Relaxed structures: Cmcm CrB(010) on P21/c Pb2O3(10-1)

6 cells of CrB(010) on 1 of Pb2O3(10-1), with [001] along [010]; the film is strained by −2.4% and −2.6% in the plane and +1.4% along its normal. The learned potential PET-MAD placed the film on the substrate, for up to three pairs of terminations. DFT then relaxed up to 6 Å on each side of the interface, with the rest of the substrate held and the rest of the film rigid, and the same atoms of each slab alone.

The interface (36 B, 36 Cr, 42 O and 28 Pb atoms), relaxed in r2SCAN+rVV10:
142
Lattice="5.6587 0 0 0 8.4903 0 0 0 48" pbc="T T F"
O 2.231 5.737 7.353
O 4.984 4.028 7.578
O 2.038 2.291 7.902
Pb 4.127 1.865 8.298
Pb 4.07 5.79 8.369
Pb 1.31 7.993 8.45
Pb 1.277 4.136 8.472
O 3.527 7.78 8.974
O 0.301 6.036 9.367
O 3.042 4.652 9.869
O 0.344 3.166 10.262
O 3.415 1.761 10.618
O 0.763 0.101 10.739
Pb 4.247 8.078 11.323
Pb 4.229 3.64 11.429
Pb 1.449 1.859 11.69
Pb 1.471 5.864 11.775
O 4.933 5.425 12.279
O 2.313 3.706 12.467
O 5.278 2.354 12.885
O 2.448 0.835 13.435
O 5.142 7.973 13.853
O 2.111 6.283 14.1
Pb 4.269 1.357 14.584
Pb 4.3 5.807 14.556
Pb 1.39 8.081 14.943
Pb 1.359 3.631 14.97
O 3.547 3.155 15.426
O 0.516 1.465 15.673
O 3.211 0.113 16.091
O 0.381 7.084 16.641
O 3.346 5.732 17.059
O 0.718 4.042 17.307
Pb 4.188 3.566 17.763
Pb 4.219 7.606 17.79
Pb 1.439 5.84 18.149
Pb 1.47 1.39 18.176
O 4.94 0.914 18.632
O 2.313 7.714 18.879
O 5.278 6.362 19.297
O 2.448 4.843 19.847
O 5.142 3.491 20.266
O 2.111 1.801 20.513
Pb 4.3 1.325 20.969
Pb 4.269 5.365 20.996
Pb 1.39 3.599 21.355
Pb 1.359 7.639 21.382
O 3.547 7.163 21.838
O 0.516 5.473 22.085
O 3.211 4.121 22.504
O 0.381 2.602 23.053
O 3.346 1.25 23.472
O 0.733 7.974 23.721
Pb 4.253 3.153 24.198
Pb 4.177 7.588 24.168
Pb 1.464 5.589 24.408
Pb 1.448 1.32 24.621
O 4.96 5.051 24.936
O 2.467 3.12 25.531
O 5.382 2.042 25.73
O 2.304 0.233 26.325
O 5.182 7.566 26.493
O 2.2 5.764 26.791
Pb 4.4 5.539 27.154
Pb 4.196 0.988 27.376
Pb 1.576 3.624 27.605
Pb 1.316 7.515 27.856
O 0.875 1.558 28.828
O 3.711 7.328 28.809
O 3.571 3.243 29.072
Cr 0.845 1.664 30.477
Cr 3.659 1.775 30.54
Cr 3.647 4.341 30.538
Cr 3.683 7.325 30.468
Cr 0.854 7.295 30.626
Cr 0.837 4.467 30.685
B 2.281 5.877 31.15
B 2.276 0.268 31.174
B 5.075 0.267 31.171
B 5.062 5.88 31.152
B 2.215 3.054 31.285
B 5.113 3.054 31.265
B 0.844 0.231 32.181
B 3.674 0.259 32.184
B 3.669 3.056 32.237
B 0.842 5.904 32.188
B 3.671 5.898 32.181
B 0.834 3.073 32.287
Cr 2.251 1.636 32.885
Cr 5.089 1.637 32.88
Cr 2.266 4.504 32.89
Cr 5.072 4.504 32.89
Cr 2.266 7.32 32.866
Cr 5.08 7.32 32.87
Cr 0.84 0.237 34.497
Cr 3.67 0.235 34.5
Cr 0.842 3.074 34.52
Cr 3.671 3.075 34.512
Cr 0.84 5.903 34.496
Cr 3.671 5.906 34.492
B 2.256 1.657 35.151
B 5.085 1.657 35.151
B 2.256 4.487 35.151
B 5.085 4.487 35.151
B 2.256 7.317 35.151
B 5.085 7.317 35.151
B 0.841 1.657 36.174
B 3.67 1.657 36.174
B 0.841 4.487 36.174
B 3.67 4.487 36.174
B 0.841 7.317 36.174
B 3.67 7.317 36.174
Cr 2.256 0.242 36.815
Cr 5.086 0.242 36.815
Cr 2.256 3.072 36.815
Cr 5.086 3.072 36.815
Cr 2.256 5.902 36.815
Cr 5.086 5.902 36.815
Cr 0.841 1.659 38.422
Cr 3.671 1.659 38.422
Cr 0.841 4.489 38.422
Cr 3.671 4.489 38.422
Cr 0.841 7.319 38.422
Cr 3.671 7.319 38.422
B 2.256 0.243 39.095
B 5.085 0.243 39.095
B 2.256 3.073 39.095
B 5.085 3.073 39.095
B 2.256 5.903 39.095
B 5.085 5.903 39.095
B 0.842 0.24 40.186
B 3.671 0.24 40.186
B 0.842 3.07 40.186
B 3.671 3.07 40.186
B 0.842 5.9 40.186
B 3.671 5.9 40.186
Cr 2.255 1.656 40.64
Cr 5.084 1.656 40.64
Cr 2.255 4.487 40.64
Cr 5.084 4.487 40.64
Cr 2.255 7.317 40.64
Cr 5.084 7.317 40.64

The slab of P21/c Pb2O3(10-1) alone (42 O and 28 Pb atoms), relaxed in r2SCAN+rVV10:
70
Lattice="5.6587 0 0 0 8.4903 0 0 0 34.56" pbc="T T F"
O 2.231 5.737 6.661
O 4.984 4.028 6.886
O 2.038 2.291 7.21
Pb 4.127 1.865 7.606
Pb 4.07 5.79 7.678
Pb 1.277 4.136 7.781
Pb 1.31 7.993 7.758
O 3.527 7.78 8.282
O 0.301 6.036 8.675
O 3.042 4.652 9.177
O 0.344 3.166 9.571
O 3.415 1.761 9.927
O 0.763 0.101 10.048
Pb 4.247 8.078 10.632
Pb 4.229 3.64 10.737
Pb 1.449 1.859 10.998
Pb 1.471 5.864 11.084
O 4.933 5.425 11.588
O 2.313 3.706 11.775
O 5.278 2.354 12.194
O 2.448 0.835 12.743
O 5.142 7.973 13.162
O 2.111 6.283 13.409
Pb 4.269 1.357 13.892
Pb 4.3 5.807 13.865
Pb 1.359 3.631 14.278
Pb 1.39 8.081 14.251
O 3.547 3.155 14.734
O 0.516 1.465 14.981
O 3.211 0.113 15.4
O 0.381 7.084 15.95
O 3.346 5.732 16.368
O 0.718 4.042 16.615
Pb 4.188 3.566 17.071
Pb 4.219 7.606 17.098
Pb 1.47 1.39 17.485
Pb 1.439 5.84 17.457
O 4.94 0.914 17.94
O 2.313 7.714 18.188
O 5.278 6.362 18.606
O 2.448 4.843 19.156
O 5.142 3.491 19.574
O 2.111 1.801 19.821
Pb 4.3 1.325 20.277
Pb 4.269 5.365 20.304
Pb 1.39 3.599 20.664
Pb 1.359 7.639 20.691
O 3.547 7.163 21.146
O 0.516 5.473 21.394
O 3.211 4.121 21.812
O 0.381 2.602 22.362
O 3.346 1.25 22.78
O 0.706 8.022 22.966
Pb 4.179 7.57 23.462
Pb 4.205 3.097 23.565
Pb 1.425 1.314 23.805
Pb 1.408 5.355 23.923
O 4.905 4.847 24.507
O 2.239 3.186 24.627
O 5.315 1.795 24.984
O 2.599 0.305 25.367
O 5.346 7.403 25.863
O 2.147 5.665 26.254
Pb 4.388 0.807 26.758
Pb 4.331 5.489 26.819
Pb 1.585 7.642 26.851
Pb 1.523 3.062 26.952
O 3.607 2.63 27.338
O 0.686 0.894 27.666
O 3.428 7.695 27.868

The strained slab of Cmcm CrB(010) alone (36 B and 36 Cr atoms), relaxed in r2SCAN+rVV10:
72
Lattice="5.6587 0 0 0 8.4903 0 0 0 23.04" pbc="T T F"
Cr 0.888 1.68 6.54
Cr 3.717 1.68 6.54
Cr 0.888 4.51 6.54
Cr 3.717 4.51 6.54
Cr 0.888 7.34 6.54
Cr 3.717 7.34 6.54
B 2.303 0.265 6.981
B 5.132 0.265 6.98
B 2.303 3.095 6.981
B 5.132 3.095 6.981
B 2.303 5.925 6.981
B 5.132 5.925 6.981
B 0.888 0.265 8.057
B 3.717 0.265 8.057
B 0.888 3.095 8.057
B 3.717 3.095 8.057
B 0.888 5.925 8.057
B 3.717 5.925 8.057
Cr 2.303 1.68 8.749
Cr 5.132 1.68 8.749
Cr 2.303 4.51 8.749
Cr 5.132 4.51 8.749
Cr 2.303 7.34 8.749
Cr 5.132 7.34 8.749
Cr 0.888 0.265 10.358
Cr 3.717 0.265 10.357
Cr 0.888 3.095 10.358
Cr 3.717 3.095 10.358
Cr 0.888 5.925 10.358
Cr 3.717 5.925 10.358
B 2.303 1.68 11.009
B 5.132 1.68 11.009
B 2.303 4.51 11.009
B 5.132 4.51 11.009
B 2.303 7.34 11.009
B 5.132 7.34 11.009
B 0.888 1.68 12.033
B 3.717 1.68 12.033
B 0.888 4.51 12.033
B 3.717 4.51 12.033
B 0.888 7.34 12.033
B 3.717 7.34 12.033
Cr 2.303 0.265 12.673
Cr 5.132 0.265 12.673
Cr 2.303 3.095 12.673
Cr 5.132 3.095 12.673
Cr 2.303 5.925 12.673
Cr 5.132 5.925 12.673
Cr 0.888 1.682 14.28
Cr 3.717 1.682 14.28
Cr 0.888 4.512 14.28
Cr 3.717 4.512 14.28
Cr 0.888 7.342 14.28
Cr 3.717 7.342 14.28
B 2.303 0.265 14.954
B 5.132 0.265 14.954
B 2.303 3.096 14.954
B 5.132 3.096 14.954
B 2.303 5.926 14.954
B 5.132 5.926 14.954
B 0.889 0.263 16.044
B 3.718 0.263 16.044
B 0.889 3.093 16.044
B 3.718 3.093 16.044
B 0.889 5.923 16.044
B 3.718 5.923 16.044
Cr 2.301 1.679 16.498
Cr 5.131 1.679 16.498
Cr 2.301 4.509 16.498
Cr 5.131 4.509 16.498
Cr 2.301 7.339 16.498
Cr 5.131 7.339 16.498

The interface (36 B, 36 Cr, 42 O and 28 Pb atoms), relaxed in r2SCAN+rVV10:
142
Lattice="5.6587 0 0 0 8.4903 0 0 0 48" pbc="T T F"
O 2.231 5.737 7.144
O 4.984 4.028 7.369
O 2.038 2.291 7.693
Pb 4.127 1.865 8.089
Pb 4.07 5.79 8.16
Pb 1.31 7.993 8.241
Pb 1.277 4.136 8.264
O 3.527 7.78 8.765
O 0.301 6.036 9.158
O 3.042 4.652 9.66
O 0.344 3.166 10.053
O 3.415 1.761 10.41
O 0.763 0.101 10.531
Pb 4.247 8.078 11.114
Pb 4.229 3.64 11.22
Pb 1.449 1.859 11.481
Pb 1.471 5.864 11.566
O 4.933 5.425 12.071
O 2.313 3.706 12.258
O 5.278 2.354 12.676
O 2.448 0.835 13.226
O 5.142 7.973 13.645
O 2.111 6.283 13.892
Pb 4.3 5.807 14.348
Pb 4.269 1.357 14.375
Pb 1.39 8.081 14.734
Pb 1.359 3.631 14.761
O 3.547 3.155 15.217
O 0.516 1.465 15.464
O 3.211 0.113 15.883
O 0.381 7.084 16.432
O 3.346 5.732 16.851
O 0.718 4.042 17.098
Pb 4.188 3.566 17.554
Pb 4.219 7.606 17.581
Pb 1.439 5.84 17.94
Pb 1.47 1.39 17.967
O 4.94 0.914 18.423
O 2.313 7.714 18.67
O 5.278 6.362 19.089
O 2.448 4.843 19.639
O 5.142 3.491 20.057
O 2.111 1.801 20.304
Pb 4.3 1.325 20.76
Pb 4.269 5.365 20.787
Pb 1.39 3.599 21.146
Pb 1.359 7.639 21.173
O 3.547 7.163 21.629
O 0.516 5.473 21.877
O 3.211 4.121 22.295
O 0.381 2.602 22.845
O 3.346 1.25 23.263
O 0.674 7.946 23.533
Pb 4.123 7.667 23.898
Pb 4.266 3.217 24.017
Pb 1.47 5.64 24.205
Pb 1.424 1.332 24.317
O 2.353 3.21 25.169
O 5.246 4.822 25.269
O 5.295 1.866 25.5
O 2.205 0.338 26.087
O 1.967 5.826 26.674
O 4.871 7.553 26.796
Pb 1.05 3.638 26.93
Pb 4.011 1.095 27.192
Pb 4.094 5.529 27.289
Pb 1.227 7.641 27.736
O 2.432 4.479 29.322
O 5.295 2.669 29.364
O 2.455 2.049 29.624
B 2.461 3.432 30.199
B 5.293 3.71 30.219
B 2.475 0.813 30.423
B 5.281 0.621 30.474
B 5.286 6.384 30.451
B 2.481 6.454 30.583
Cr 1.064 7.804 30.834
Cr 1.073 5.013 30.939
Cr 3.855 5.017 30.926
Cr 3.881 7.808 30.937
Cr 0.882 2.125 30.966
Cr 4.04 2.14 30.965
Cr 2.466 3.576 32.528
Cr 5.304 0.741 32.612
Cr 2.463 0.762 32.584
Cr 5.298 3.566 32.552
Cr 2.461 6.406 32.634
Cr 5.307 6.389 32.585
B 1.055 2.162 33.221
B 3.881 2.158 33.22
B 1.056 4.987 33.217
B 3.879 4.991 33.211
B 1.057 7.818 33.214
B 3.881 7.817 33.211
B 2.468 2.16 34.238
B 5.297 2.161 34.247
B 2.469 4.983 34.238
B 5.296 4.99 34.242
B 2.468 7.824 34.248
B 5.298 7.811 34.246
Cr 1.055 0.744 34.892
Cr 3.881 0.743 34.889
Cr 1.057 3.575 34.876
Cr 3.88 3.574 34.874
Cr 1.05 6.403 34.895
Cr 3.886 6.403 34.893
Cr 2.468 2.159 36.525
Cr 5.298 2.159 36.525
Cr 2.468 4.989 36.525
Cr 5.298 4.989 36.525
Cr 2.468 7.819 36.525
Cr 5.298 7.819 36.525
B 1.053 0.744 37.157
B 3.882 0.744 37.157
B 1.053 3.574 37.157
B 3.882 3.574 37.157
B 1.053 6.404 37.157
B 3.882 6.404 37.157
B 2.468 0.743 38.211
B 5.297 0.743 38.211
B 2.468 3.573 38.211
B 5.297 3.573 38.211
B 2.468 6.403 38.211
B 5.297 6.403 38.211
Cr 1.053 2.158 38.795
Cr 3.883 2.158 38.795
Cr 1.053 4.988 38.795
Cr 3.883 4.988 38.795
Cr 1.053 7.818 38.795
Cr 3.883 7.818 38.795
Cr 2.471 0.744 40.491
Cr 5.3 0.744 40.491
Cr 2.471 3.574 40.491
Cr 5.3 3.574 40.491
Cr 2.471 6.404 40.491
Cr 5.3 6.404 40.491
B 1.056 2.159 40.909
B 3.886 2.159 40.909
B 1.056 4.989 40.909
B 3.886 4.989 40.909
B 1.056 7.819 40.909
B 3.886 7.819 40.909

The strained slab of Cmcm CrB(010) alone (36 B and 36 Cr atoms), relaxed in r2SCAN+rVV10:
72
Lattice="5.6587 0 0 0 8.4903 0 0 0 24" pbc="T T F"
B 2.474 0.747 6.739
B 5.304 0.747 6.74
B 2.474 3.577 6.739
B 5.304 3.577 6.74
B 2.474 6.407 6.74
B 5.304 6.407 6.74
Cr 1.06 2.162 7.207
Cr 3.889 2.162 7.207
Cr 1.06 4.992 7.207
Cr 3.889 4.992 7.207
Cr 1.06 7.822 7.207
Cr 3.889 7.822 7.207
Cr 2.474 0.747 8.876
Cr 5.303 0.747 8.876
Cr 2.474 3.577 8.876
Cr 5.303 3.577 8.876
Cr 2.474 6.407 8.876
Cr 5.303 6.407 8.876
B 1.06 2.162 9.503
B 3.889 2.162 9.503
B 1.06 4.992 9.503
B 3.889 4.992 9.503
B 1.06 7.822 9.503
B 3.889 7.822 9.503
B 2.474 2.162 10.533
B 5.303 2.162 10.533
B 2.474 4.992 10.533
B 5.303 4.992 10.533
B 2.474 7.822 10.533
B 5.303 7.822 10.533
Cr 1.06 0.747 11.178
Cr 3.889 0.747 11.178
Cr 1.06 3.577 11.178
Cr 3.889 3.577 11.178
Cr 1.06 6.407 11.178
Cr 3.889 6.407 11.178
Cr 2.474 2.162 12.814
Cr 5.304 2.162 12.814
Cr 2.474 4.992 12.814
Cr 5.304 4.992 12.814
Cr 2.474 7.822 12.814
Cr 5.304 7.822 12.814
B 1.059 0.747 13.446
B 3.888 0.747 13.446
B 1.059 3.577 13.446
B 3.888 3.577 13.446
B 1.059 6.407 13.446
B 3.888 6.407 13.446
B 2.474 0.746 14.5
B 5.303 0.746 14.5
B 2.474 3.576 14.5
B 5.303 3.576 14.5
B 2.474 6.406 14.5
B 5.303 6.406 14.5
Cr 1.059 2.161 15.084
Cr 3.889 2.161 15.084
Cr 1.059 4.991 15.084
Cr 3.889 4.991 15.084
Cr 1.059 7.821 15.084
Cr 3.889 7.821 15.084
Cr 2.477 0.747 16.78
Cr 5.306 0.747 16.78
Cr 2.477 3.577 16.78
Cr 5.306 3.577 16.78
Cr 2.477 6.407 16.78
Cr 5.306 6.407 16.78
B 1.062 2.162 17.198
B 3.892 2.162 17.198
B 1.062 4.992 17.198
B 3.892 4.992 17.198
B 1.062 7.822 17.198
B 3.892 7.822 17.198
